Relaxed structures from a DFT study of interstitial H in a stack of monoclinic ZrO2(010) between TiN(001) electrodes

They can include metastable forms and reference structures, such as a clean host or a free molecule. Learned potentials proposed many of the starting structures, and made any amorphous part.

A periodic cell (HN60O112Ti60Zr56, net moment 0.6 μB), relaxed in r2SCAN:
289
Lattice="10.6607 0 0 3.6445 10.1684 0 0.1102 0.0105 29.9772" pbc="T T T"
Ti 9.612 1.482 0.022
Ti 5.585 2.38 0.04
N 12.353 5.249 0.036
Ti 10.27 5.724 0.034
Ti 4.481 8.963 0.047
Ti 3.176 0.6 0.08
N 7.601 1.898 0.07
Ti 7.906 4 0.098
N 5.871 4.418 0.053
Ti 3.797 4.851 0.054
Ti 6.186 6.502 0.065
Ti 12.648 7.269 0.086
N 10.622 7.79 0.067
Ti 8.552 8.156 0.092
N 6.483 8.646 0.064
Ti 10.886 9.953 0.102
Ti 10.001 3.547 2.049
Ti 5.224 0.179 2.112
N 3.148 0.605 2.104
Ti 1.075 1.012 2.058
N 9.673 1.446 2.098
N 5.532 2.301 2.116
Ti 3.451 2.737 2.107
N 1.396 3.134 2.08
N 7.931 3.99 2.11
N 3.776 4.837 2.114
Ti 12.362 5.25 2.129
N 10.299 5.675 2.116
N 6.166 6.527 2.124
Ti 4.098 6.945 2.138
N 12.689 7.37 2.129
Ti 10.628 7.785 2.146
N 8.553 8.226 2.139
Ti 6.475 8.651 2.138
N 4.41 9.065 2.103
Ti 12.998 9.504 2.059
N 10.936 9.917 2.149
Ti 7.613 1.874 2.157
Ti 5.848 4.407 2.151
Ti 8.234 6.115 2.156
N 5.22 0.177 4.217
Ti 3.14 0.605 4.196
N 1.082 1.023 4.197
Ti 9.684 1.441 4.219
N 7.607 1.867 4.24
Ti 5.532 2.297 4.226
N 3.464 2.718 4.2
Ti 1.383 3.139 4.228
N 9.991 3.559 4.225
Ti 7.938 3.976 4.235
N 5.854 4.408 4.239
Ti 3.776 4.831 4.215
N 12.372 5.256 4.241
Ti 10.31 5.666 4.237
N 8.237 6.101 4.234
Ti 6.167 6.524 4.231
N 4.099 6.953 4.219
Ti 12.684 7.383 4.227
Ti 8.559 8.226 4.231
N 6.482 8.65 4.232
Ti 4.396 9.089 4.22
N 13.007 9.496 4.233
Ti 10.957 9.911 4.245
N 10.62 7.796 4.255
Ti 5.212 0.184 6.306
N 3.149 0.598 6.325
Ti 1.087 1.038 6.325
N 9.677 1.442 6.348
Ti 7.601 1.843 6.327
N 5.538 2.287 6.349
Ti 3.47 2.696 6.289
N 1.4 3.141 6.325
N 7.921 3.973 6.324
N 3.788 4.837 6.306
N 10.306 5.676 6.34
Ti 8.245 6.095 6.313
N 6.17 6.535 6.319
Ti 4.095 6.972 6.297
N 12.693 7.381 6.338
N 8.548 8.222 6.336
Ti 6.487 8.649 6.332
N 4.417 9.084 6.329
N 10.934 9.912 6.338
Ti 9.985 3.56 6.405
Ti 5.854 4.413 6.351
Ti 12.383 5.261 6.377
Ti 10.616 7.795 6.384
Ti 13.014 9.495 6.402
N 5.215 0.168 8.402
Ti 3.184 0.628 8.439
Ti 9.669 1.446 8.407
Ti 5.491 2.237 8.425
N 3.473 2.713 8.384
Ti 1.475 3.087 8.373
Ti 7.882 3.945 8.371
Ti 3.828 4.835 8.352
Ti 10.233 5.668 8.39
N 8.241 6.082 8.392
Ti 6.171 6.555 8.376
N 4.111 6.978 8.383
Ti 12.787 7.397 8.395
Ti 8.482 8.244 8.387
Ti 4.487 9.09 8.381
Ti 10.864 9.959 8.377
N 1.087 1.058 8.454
N 7.585 1.825 8.49
N 5.859 4.405 8.472
N 12.395 5.274 8.497
N 10.603 7.788 8.512
N 6.484 8.65 8.535
N 9.972 3.559 8.574
N 13.041 9.5 8.574
O 3.112 0.506 10.437
O 3.872 4.832 10.421
O 6.227 6.538 10.426
O 1.341 3.246 10.472
O 7.814 3.689 10.546
O 4.529 9.295 10.522
O 11.032 9.785 10.458
O 5.57 2.394 10.617
O 12.621 7.448 10.646
O 8.446 8.217 10.569
O 9.559 1.466 10.704
Zr 5.862 4.566 10.679
Zr 2.003 5.324 10.672
O 10.454 5.63 10.668
Zr 10.356 7.767 10.67
Zr 9.809 3.639 10.772
Zr 13.211 9.468 10.796
Zr 6.45 8.49 10.976
Zr 7.188 1.518 11.261
Zr 1.661 1.396 11.368
O 10.714 3.119 12.659
O 5.46 4.731 12.729
O 5.247 7.573 12.735
O 12.288 9.934 12.705
O 0.564 0.386 12.827
O 6.006 0.485 12.755
O 2.401 5.253 12.778
O 10.572 7.616 12.775
O 6.842 9.652 12.752
O 2.722 2.283 12.897
O 8.272 5.186 12.852
O 7.923 2.443 13.015
Zr 4.325 1.161 13.649
Zr 9.684 1.429 13.676
Zr 4.136 6.096 13.694
Zr 9.438 6.317 13.917
Zr 1.472 3.798 14.037
Zr 6.925 4.093 14.038
Zr 10.825 9.301 14.054
Zr 5.449 9.087 14.155
O 4.94 2.844 14.646
O 3.781 7.88 14.783
O 9.066 8.105 14.75
O 10.809 5.292 15.042
O 10.319 2.755 15.109
O 3.333 0.278 15.233
O 8.652 0.331 15.233
O 5.445 5.348 15.222
O 2.811 5.236 15.266
O 0.676 0.182 15.429
O 6.002 0.295 15.385
O 8.103 5.383 15.374
O 2.252 2.795 15.583
O 6.478 7.985 15.648
O 11.794 7.972 15.563
O 7.468 2.926 15.705
Zr 4.033 3.82 16.208
Zr 13.551 9.031 16.254
Zr 8.248 9.096 16.331
Zr 9.251 3.863 16.392
Zr 11.955 6.234 16.689
Zr 1.993 1.125 16.779
Zr 7.331 1.161 16.797
Zr 6.597 6.264 16.765
O 3.848 2.158 17.42
O 2.952 7.296 17.446
O 8.298 7.35 17.443
O 9.081 2.204 17.564
O 10.509 4.882 17.729
O 5.176 4.806 17.761
O 2.503 4.789 17.881
O 4.2 9.86 17.905
O 6.872 9.933 17.922
O 9.544 9.934 17.88
O 12.222 9.902 17.922
O 7.832 4.866 17.962
O 1.106 2.205 18.24
O 6.462 2.231 18.305
O 5.61 7.264 18.317
O 10.979 7.305 18.261
Zr 3.897 6.063 18.857
Zr 9.24 6.251 18.922
Zr 10.029 1.112 18.979
Zr 4.715 1.173 18.979
H 3.173 8.343 19.15
Zr 11.85 3.945 19.361
Zr 6.53 3.981 19.388
Zr 5.662 9.047 19.363
Zr 10.916 9.058 19.398
O 3.668 8.007 19.92
O 4.733 2.944 20.025
O 10.096 2.874 20.066
O 9.169 7.981 20.082
O 10.61 5.349 20.431
O 2.598 5.355 20.408
O 0.763 0.196 20.535
O 3.436 0.258 20.478
O 6.083 0.284 20.535
O 8.735 0.278 20.498
O 5.256 5.388 20.487
O 7.947 5.373 20.466
O 2.105 2.866 20.827
O 7.379 2.901 20.899
O 6.507 8.009 20.923
O 11.785 8.02 20.955
Zr 9.164 3.922 21.522
Zr 3.827 3.966 21.535
Zr 8.299 9.04 21.597
Zr 13.52 9.105 21.699
Zr 2.079 1.112 21.996
Zr 6.564 6.249 22.006
Zr 11.855 6.217 21.961
Zr 7.342 1.22 22.083
O 3.813 2.256 22.632
O 2.912 7.318 22.626
O 9.094 2.23 22.714
O 8.285 7.346 22.801
O 10.476 4.775 22.934
O 4.232 9.91 23.032
O 9.524 10.048 23.019
O 2.467 4.816 23.082
O 5.14 4.824 23.05
O 7.776 4.836 23.11
O 1.038 2.251 23.327
O 12.192 9.99 23.337
O 5.507 7.33 23.366
O 6.88 10.071 23.357
O 10.917 7.233 23.505
O 6.443 2.321 23.582
Zr 9.268 5.949 24.137
Zr 10.185 1.185 24.185
Zr 3.845 6.208 24.153
Zr 4.711 1.424 24.284
Zr 10.583 8.992 24.54
Zr 12.059 3.812 24.636
Zr 5.57 8.933 24.643
Zr 6.39 4.208 24.715
O 2.8 2.636 25.454
O 10.263 2.653 25.522
O 4.014 7.792 25.489
O 5.622 0.064 25.608
O 0.895 0.302 25.602
O 10.649 5.017 25.555
O 5.168 5.522 25.614
O 2.387 5.659 25.586
O 9.635 7.408 25.646
O 5.218 2.866 25.668
O 7.963 5.204 25.692
O 6.921 8.19 25.843
O 11.969 8.707 25.941
Zr 11.518 6.662 26.53
Zr 7.895 6.926 27.004
Zr 3.791 3.002 27.325
Zr 4.327 6.769 27.312
Zr 10.166 3.651 27.421
Zr 1.309 0.848 27.631
Zr 5.426 0.196 27.735
O 3.348 0.852 27.71
O 9.902 1.351 27.838
O 1.499 3.02 27.819
Zr 12.893 9.466 27.787
O 10.312 5.698 27.903
O 12.929 7.306 27.918
O 4.394 9.013 27.918
O 5.552 2.238 28.033
O 3.863 4.885 27.953
O 6.205 6.567 27.991
O 8.723 8.364 28.047
O 11.025 10.08 28.015
N 10.085 3.581 29.809
N 1.209 0.989 29.864
N 3.567 2.759 29.912
N 4.212 6.942 29.925
N 13.087 9.486 29.918
N 5.319 0.197 29.967
Ti 1.499 3.24 29.971
N 8.335 6.116 29.966

A periodic cell (HN60O112Ti60Zr56, net moment 0.6 μB), relaxed in r2SCAN:
289
Lattice="10.6607 0 0 3.6445 10.1684 0 0.1102 0.0105 29.9772" pbc="T T T"
Ti 9.622 1.472 0.025
Ti 5.592 2.376 0.042
Ti 1.394 3.218 -0.003
N 12.363 5.241 0.046
Ti 10.279 5.711 0.037
N 8.234 6.096 0.004
Ti 4.487 8.959 0.049
Ti 3.178 0.594 0.081
N 7.608 1.892 0.074
Ti 7.915 3.995 0.104
N 5.88 4.412 0.054
Ti 3.806 4.845 0.057
Ti 6.195 6.496 0.065
Ti 12.656 7.263 0.09
N 10.628 7.781 0.068
Ti 8.561 8.143 0.092
N 6.489 8.64 0.067
Ti 10.894 9.946 0.105
Ti 5.232 0.175 2.115
N 3.156 0.601 2.107
Ti 1.084 1.008 2.062
N 9.682 1.44 2.102
N 5.539 2.297 2.119
Ti 3.459 2.732 2.11
N 1.405 3.128 2.084
Ti 10.01 3.541 2.057
N 7.939 3.985 2.115
N 3.785 4.832 2.118
Ti 12.371 5.244 2.135
N 10.308 5.669 2.121
N 6.175 6.522 2.126
Ti 4.106 6.941 2.141
N 12.698 7.365 2.133
Ti 10.636 7.78 2.148
N 8.561 8.221 2.14
Ti 6.484 8.646 2.141
N 4.418 9.06 2.106
Ti 13.005 9.499 2.064
Ti 7.621 1.869 2.161
Ti 5.855 4.403 2.154
Ti 8.243 6.11 2.163
N 10.943 9.912 2.153
N 5.229 0.175 4.22
Ti 3.149 0.602 4.201
N 1.091 1.021 4.202
Ti 9.694 1.439 4.223
N 7.616 1.865 4.244
Ti 5.541 2.294 4.229
N 3.473 2.716 4.204
Ti 1.393 3.136 4.232
N 10 3.556 4.23
Ti 7.947 3.973 4.238
N 5.863 4.406 4.243
Ti 3.785 4.83 4.219
N 12.382 5.254 4.246
Ti 10.32 5.664 4.24
N 8.247 6.099 4.239
Ti 6.176 6.523 4.235
N 4.108 6.952 4.222
Ti 12.693 7.382 4.23
Ti 8.568 8.224 4.234
N 6.491 8.648 4.235
Ti 4.406 9.087 4.224
N 13.016 9.494 4.236
Ti 10.966 9.91 4.248
N 10.629 7.795 4.258
Ti 5.222 0.185 6.31
N 3.16 0.598 6.33
Ti 1.097 1.04 6.332
Ti 7.611 1.844 6.331
Ti 3.481 2.697 6.293
N 1.41 3.142 6.328
N 7.93 3.974 6.328
N 3.798 4.838 6.31
N 10.316 5.678 6.343
Ti 8.255 6.095 6.316
N 6.18 6.535 6.322
Ti 4.105 6.974 6.3
N 12.703 7.382 6.342
N 8.558 8.223 6.338
Ti 6.498 8.649 6.335
N 4.428 9.086 6.332
N 10.945 9.913 6.342
N 9.687 1.443 6.352
N 5.548 2.288 6.353
Ti 9.994 3.561 6.41
Ti 5.863 4.414 6.356
Ti 12.393 5.262 6.381
Ti 10.626 7.797 6.388
Ti 13.025 9.497 6.404
N 5.227 0.17 8.406
Ti 3.198 0.629 8.439
Ti 9.678 1.442 8.41
Ti 5.5 2.242 8.428
N 3.484 2.717 8.389
Ti 1.491 3.094 8.374
Ti 7.888 3.95 8.374
Ti 3.84 4.841 8.356
Ti 10.242 5.677 8.392
N 8.251 6.085 8.396
Ti 6.182 6.559 8.378
N 4.122 6.981 8.386
Ti 12.797 7.407 8.399
Ti 8.495 8.247 8.389
Ti 4.495 9.088 8.382
Ti 10.878 9.961 8.381
N 1.099 1.066 8.474
N 7.595 1.829 8.496
N 5.868 4.41 8.479
N 12.405 5.28 8.501
N 10.615 7.794 8.511
N 6.496 8.654 8.537
N 9.981 3.564 8.567
N 13.053 9.505 8.583
O 3.127 0.506 10.45
O 3.88 4.836 10.427
O 6.234 6.547 10.438
O 1.35 3.262 10.469
O 4.544 9.289 10.502
O 11.052 9.793 10.464
O 5.571 2.404 10.621
O 7.819 3.692 10.551
O 8.459 8.222 10.566
O 9.574 1.473 10.707
Zr 9.817 3.649 10.744
Zr 5.871 4.576 10.687
Zr 2.014 5.336 10.668
O 10.461 5.64 10.675
O 12.634 7.459 10.661
Zr 10.371 7.778 10.666
Zr 13.233 9.477 10.83
Zr 6.466 8.498 10.972
Zr 1.637 1.39 11.315
Zr 7.187 1.527 11.261
O 10.707 3.129 12.649
O 5.431 4.739 12.74
O 5.195 7.586 12.746
O 12.281 9.939 12.717
O 0.533 0.363 12.752
O 5.997 0.505 12.758
O 8.208 5.22 12.844
O 2.407 5.255 12.794
O 10.554 7.631 12.773
O 6.866 9.617 12.767
O 2.685 2.262 12.894
O 7.914 2.455 13.019
Zr 4.309 1.181 13.646
Zr 9.693 1.448 13.646
Zr 4.133 6.107 13.707
Zr 9.403 6.33 13.896
Zr 1.467 3.799 14.013
Zr 6.904 4.094 14.039
Zr 10.802 9.307 14.053
Zr 5.461 9.095 14.157
O 4.902 2.861 14.66
O 9.068 8.104 14.767
O 3.805 7.9 14.863
O 10.8 5.319 15.007
O 10.291 2.785 15.088
O 3.321 0.299 15.234
O 8.632 0.378 15.22
O 5.434 5.353 15.233
O 0.664 0.269 15.337
O 2.799 5.306 15.31
O 5.984 0.301 15.391
O 8.097 5.381 15.369
O 11.809 8.001 15.545
O 2.234 2.849 15.595
O 6.49 7.988 15.633
O 7.43 2.939 15.717
Zr 4.017 3.859 16.238
Zr 13.549 9.16 16.178
Zr 8.231 9.106 16.341
Zr 9.225 3.856 16.393
Zr 11.905 6.212 16.626
Zr 1.989 1.151 16.78
Zr 7.301 1.171 16.803
Zr 6.603 6.256 16.766
O 3.82 2.194 17.443
O 2.886 7.439 17.543
O 8.293 7.361 17.457
O 9.059 2.202 17.559
O 10.502 4.903 17.695
O 5.176 4.824 17.788
O 4.199 9.919 17.822
O 2.502 4.912 17.909
O 9.528 9.942 17.891
O 12.215 9.902 17.912
O 6.857 9.951 17.916
O 7.835 4.871 17.963
O 1.09 2.252 18.214
O 10.999 7.325 18.239
H 13.04 7.909 18.225
O 6.442 2.232 18.305
O 5.598 7.281 18.264
Zr 9.254 6.264 18.922
Zr 10.031 1.116 18.973
Zr 4.691 1.174 18.988
Zr 3.96 6.118 18.982
Zr 6.54 3.97 19.392
Zr 11.866 3.97 19.355
Zr 5.623 9.025 19.37
Zr 10.911 9.084 19.417
O 4.739 2.938 20.043
O 10.098 2.887 20.047
O 3.853 7.94 20.04
O 9.213 7.975 20.11
O 10.626 5.354 20.414
O 0.779 0.241 20.472
O 3.434 0.255 20.484
O 6.085 0.29 20.546
O 8.754 0.26 20.513
O 2.62 5.36 20.457
O 5.282 5.367 20.497
O 7.961 5.376 20.461
O 2.108 2.873 20.809
O 7.39 2.893 20.893
O 6.569 7.99 20.88
O 11.849 7.98 20.884
Zr 9.168 3.924 21.507
Zr 13.624 8.988 21.527
Zr 3.83 3.953 21.553
Zr 8.294 9.046 21.601
Zr 2.061 1.12 21.984
Zr 11.853 6.218 21.985
Zr 6.575 6.261 22.016
Zr 7.35 1.215 22.113
O 3.786 2.256 22.647
O 9.09 2.25 22.708
O 2.836 7.336 22.714
O 8.245 7.354 22.825
O 10.472 4.786 22.924
O 4.195 9.914 22.973
O 9.496 10.055 23.03
O 2.456 4.802 23.098
O 5.133 4.828 23.06
O 7.772 4.837 23.107
O 1.024 2.252 23.314
O 5.453 7.346 23.316
O 6.854 10.07 23.338
O 10.857 7.272 23.459
O 12.118 10.079 23.475
O 6.414 2.334 23.573
Zr 9.266 5.952 24.132
Zr 10.145 1.168 24.159
Zr 3.826 6.199 24.159
Zr 4.694 1.421 24.291
Zr 12.049 3.781 24.643
Zr 5.516 8.945 24.595
Zr 10.585 9.011 24.551
Zr 6.384 4.209 24.714
O 2.788 2.593 25.465
O 10.249 2.641 25.514
O 10.645 5.01 25.544
O 4.005 7.784 25.494
O 5.617 0.073 25.62
O 0.858 0.29 25.585
O 5.182 5.54 25.615
O 2.39 5.634 25.607
O 5.202 2.877 25.668
O 7.951 5.221 25.688
O 9.635 7.393 25.652
O 6.898 8.253 25.804
O 11.956 8.671 25.97
Zr 11.516 6.642 26.543
Zr 7.848 6.979 26.936
Zr 3.79 2.991 27.331
Zr 4.323 6.759 27.311
Zr 10.168 3.633 27.415
Zr 1.31 0.835 27.612
Zr 5.429 0.186 27.745
O 3.348 0.841 27.726
O 9.909 1.339 27.842
O 1.501 3.007 27.821
Zr 12.894 9.451 27.783
O 10.359 5.66 27.922
O 12.938 7.294 27.93
O 4.396 9.01 27.919
O 5.553 2.229 28.034
O 3.874 4.873 27.957
O 6.207 6.579 27.99
O 8.715 8.348 28.045
O 11.03 10.078 28.022
N 10.092 3.57 29.819
N 1.215 0.982 29.862
N 3.575 2.752 29.916
N 4.219 6.936 29.932
N 13.092 9.478 29.919
N 5.325 0.189 29.972

A periodic cell (HN60O112Ti60Zr56, net moment 0.7 μB), relaxed in r2SCAN:
289
Lattice="10.6607 0 0 3.6445 10.1684 0 0.1102 0.0105 29.9772" pbc="T T T"
Ti 9.648 1.473 0.024
Ti 5.58 2.385 0.027
Ti 1.374 3.211 0.005
N 5.871 4.423 0.048
Ti 3.793 4.86 0.047
Ti 10.275 5.727 0.027
N 8.227 6.108 0.006
Ti 4.473 9.017 0.012
Ti 3.135 0.613 0.061
N 7.598 1.903 0.069
Ti 7.907 4.01 0.097
N 12.359 5.258 0.058
Ti 6.179 6.517 0.051
Ti 12.663 7.282 0.072
N 10.619 7.794 0.064
Ti 8.547 8.155 0.077
N 6.475 8.661 0.064
Ti 10.893 9.962 0.093
Ti 5.224 0.181 2.108
N 3.145 0.614 2.092
Ti 1.075 1.023 2.091
N 9.673 1.451 2.098
N 5.53 2.306 2.107
Ti 3.453 2.747 2.104
N 1.396 3.14 2.091
Ti 10.001 3.555 2.061
N 7.93 3.995 2.11
Ti 5.845 4.413 2.146
N 3.777 4.844 2.112
Ti 12.364 5.259 2.137
N 10.299 5.681 2.118
N 6.165 6.535 2.115
Ti 4.096 6.951 2.13
N 12.688 7.376 2.123
Ti 10.627 7.791 2.141
N 8.55 8.23 2.13
Ti 6.472 8.659 2.133
N 4.407 9.076 2.085
Ti 12.992 9.506 2.06
N 10.933 9.923 2.143
Ti 7.608 1.881 2.15
Ti 8.234 6.12 2.155
N 5.216 0.181 4.214
Ti 3.142 0.606 4.186
N 1.079 1.026 4.2
Ti 9.679 1.446 4.216
N 7.605 1.87 4.236
Ti 5.531 2.3 4.222
N 3.464 2.721 4.201
Ti 1.383 3.145 4.23
N 9.99 3.562 4.229
Ti 7.936 3.98 4.237
N 5.853 4.411 4.233
Ti 3.778 4.835 4.216
N 12.371 5.259 4.241
Ti 10.308 5.669 4.245
N 8.236 6.105 4.233
Ti 6.168 6.528 4.223
N 4.097 6.957 4.211
Ti 12.682 7.389 4.229
N 10.618 7.801 4.25
Ti 8.555 8.23 4.229
N 6.48 8.655 4.222
Ti 4.396 9.088 4.215
N 13.004 9.499 4.225
Ti 10.951 9.917 4.239
Ti 5.21 0.188 6.304
N 3.147 0.598 6.322
Ti 1.08 1.034 6.309
N 9.673 1.445 6.348
Ti 7.596 1.844 6.325
N 5.535 2.288 6.348
Ti 3.47 2.695 6.292
N 1.398 3.141 6.331
N 7.92 3.974 6.327
Ti 5.853 4.412 6.343
N 3.786 4.835 6.305
N 10.306 5.678 6.345
Ti 8.245 6.098 6.312
N 6.171 6.535 6.314
Ti 4.095 6.969 6.285
N 12.691 7.383 6.336
N 8.546 8.225 6.334
Ti 6.487 8.652 6.313
N 4.415 9.082 6.318
N 10.932 9.915 6.336
Ti 9.984 3.561 6.404
Ti 12.382 5.265 6.37
Ti 10.614 7.8 6.377
Ti 13.011 9.498 6.386
Ti 3.825 4.841 8.347
N 5.209 0.171 8.403
Ti 3.163 0.62 8.444
N 1.077 1.05 8.416
Ti 9.667 1.446 8.412
Ti 5.49 2.233 8.435
N 3.468 2.706 8.386
Ti 1.467 3.08 8.382
Ti 7.889 3.947 8.374
Ti 10.24 5.667 8.391
N 8.245 6.084 8.385
Ti 6.175 6.56 8.376
N 4.11 6.966 8.359
Ti 12.778 7.406 8.387
Ti 8.482 8.254 8.384
Ti 4.479 9.063 8.374
Ti 10.875 9.958 8.379
N 7.581 1.83 8.471
N 5.86 4.409 8.468
N 12.401 5.28 8.504
N 10.599 7.789 8.513
N 6.485 8.646 8.502
N 9.974 3.561 8.597
N 13.04 9.504 8.567
O 3.029 0.483 10.412
O 3.875 4.83 10.41
O 6.232 6.545 10.41
O 4.498 9.056 10.441
O 1.366 3.262 10.471
O 7.827 3.721 10.529
O 11.05 9.783 10.459
O 5.594 2.403 10.595
O 12.618 7.468 10.627
O 8.442 8.223 10.561
O 9.48 1.48 10.656
Zr 5.867 4.575 10.688
Zr 2.015 5.351 10.705
O 10.472 5.63 10.662
Zr 10.363 7.787 10.685
Zr 9.814 3.637 10.827
Zr 13.267 9.501 10.847
Zr 6.437 8.508 11.016
Zr 7.215 1.517 11.268
Zr 1.816 1.528 11.546
O 10.83 3.057 12.641
O 0.532 0.361 12.652
O 5.512 4.729 12.728
O 12.316 9.928 12.706
O 6.049 0.507 12.764
O 8.391 5.147 12.842
O 2.438 5.294 12.78
O 5.384 7.574 12.766
O 10.599 7.625 12.767
O 6.822 9.789 12.754
O 2.845 2.377 13.01
O 8.007 2.45 12.988
Zr 9.744 1.408 13.695
Zr 4.181 6.106 13.726
Zr 4.436 1.171 13.778
Zr 9.479 6.335 13.943
Zr 6.991 4.112 14.044
Zr 1.495 3.846 14.122
Zr 10.864 9.301 14.076
Zr 5.524 9.08 14.197
O 4.994 2.868 14.724
O 3.813 7.905 14.744
O 9.086 8.137 14.736
O 10.872 5.343 15.05
O 10.346 2.815 15.081
O 8.662 0.363 15.204
O 5.49 5.361 15.224
O 0.681 0.242 15.325
O 3.358 0.272 15.278
O 2.864 5.24 15.263
O 5.996 0.323 15.363
O 8.144 5.402 15.36
O 2.262 2.821 15.631
O 6.515 7.983 15.649
O 11.82 8.006 15.559
O 7.517 2.95 15.673
Zr 4.048 3.841 16.288
Zr 13.58 9.07 16.256
Zr 9.278 3.86 16.431
Zr 8.284 9.093 16.377
Zr 12.006 6.264 16.725
Zr 2.007 1.116 16.82
Zr 7.329 1.2 16.793
Zr 6.633 6.243 16.776
O 3.015 7.323 17.404
O 8.359 7.335 17.43
O 3.831 2.164 17.466
O 9.084 2.239 17.587
O 10.539 4.904 17.731
O 5.187 4.836 17.791
O 4.242 9.869 17.823
O 12.205 10.006 17.807
O 2.52 4.834 17.903
O 6.911 9.921 17.937
O 9.586 9.934 17.872
O 7.855 4.868 17.958
O 1.084 2.211 18.226
O 6.439 2.253 18.275
O 5.673 7.275 18.265
O 11.067 7.308 18.27
Zr 3.932 6.197 18.907
Zr 9.29 6.257 18.933
Zr 10.028 1.039 19
Zr 4.742 1.134 19
Zr 11.87 3.945 19.356
Zr 6.541 3.972 19.395
Zr 5.686 8.986 19.404
Zr 11.087 9.06 19.401
H 13.099 8.93 19.464
O 4.761 2.89 20.066
O 10.114 2.856 20.072
O 9.281 7.971 20.06
O 4.126 7.77 20.225
O 0.806 0.209 20.43
O 10.641 5.339 20.435
O 2.618 5.361 20.446
O 3.468 0.232 20.512
O 6.126 0.269 20.528
O 5.314 5.317 20.503
O 7.99 5.375 20.456
O 8.726 0.444 20.66
O 2.131 2.851 20.798
O 7.367 2.926 20.928
O 6.699 7.952 20.87
O 11.719 8.034 21.095
Zr 13.605 8.926 21.386
Zr 9.177 3.91 21.497
Zr 3.837 3.953 21.517
Zr 8.385 8.998 21.543
Zr 2.061 1.116 21.971
Zr 6.587 6.226 21.981
Zr 11.857 6.192 22.016
Zr 7.344 1.213 22.103
O 3.756 2.278 22.688
O 2.863 7.293 22.688
O 9.048 2.304 22.771
O 8.332 7.336 22.832
O 10.46 4.771 22.944
O 4.151 9.92 22.91
O 9.487 10.045 23.034
O 2.446 4.762 23.12
O 5.118 4.808 23.066
O 7.743 4.841 23.121
O 1.012 2.25 23.304
O 5.466 7.309 23.29
O 6.824 10.088 23.37
O 6.4 2.322 23.636
O 10.957 7.181 23.635
O 12.062 10.127 23.577
Zr 10.102 1.158 24.104
Zr 9.25 5.931 24.147
Zr 3.803 6.168 24.131
Zr 4.682 1.37 24.261
Zr 5.465 8.916 24.494
Zr 10.579 8.996 24.547
Zr 12.025 3.741 24.664
Zr 6.347 4.191 24.701
O 0.746 0.2 25.517
O 3.956 7.755 25.465
O 5.61 0.064 25.641
O 10.297 2.576 25.573
O 4.989 2.922 25.608
O 10.626 4.958 25.578
O 2.399 5.548 25.625
O 5.199 5.569 25.62
O 2.541 2.392 25.673
O 7.927 5.207 25.703
O 9.597 7.372 25.684
O 6.832 8.314 25.784
O 11.923 8.669 26.004
Zr 11.529 6.628 26.504
Zr 7.791 7.026 26.867
Zr 1.3 0.952 27.328
Zr 4.324 6.759 27.27
Zr 3.75 2.993 27.362
Zr 10.142 3.661 27.43
Zr 5.423 0.18 27.734
O 3.296 0.831 27.81
Zr 12.914 9.462 27.756
O 9.94 1.353 27.866
O 1.465 3.049 27.893
O 10.425 5.666 27.939
O 12.949 7.304 27.913
O 4.402 9.111 27.897
O 5.533 2.23 28.007
O 3.873 4.886 27.962
O 6.195 6.602 27.994
O 8.667 8.351 28.042
O 11.027 10.097 28.026
N 10.077 3.588 29.836
N 1.204 1.017 29.895
N 3.568 2.773 29.911
N 4.211 6.963 29.93
N 13.084 9.489 29.908
N 5.314 0.202 29.963
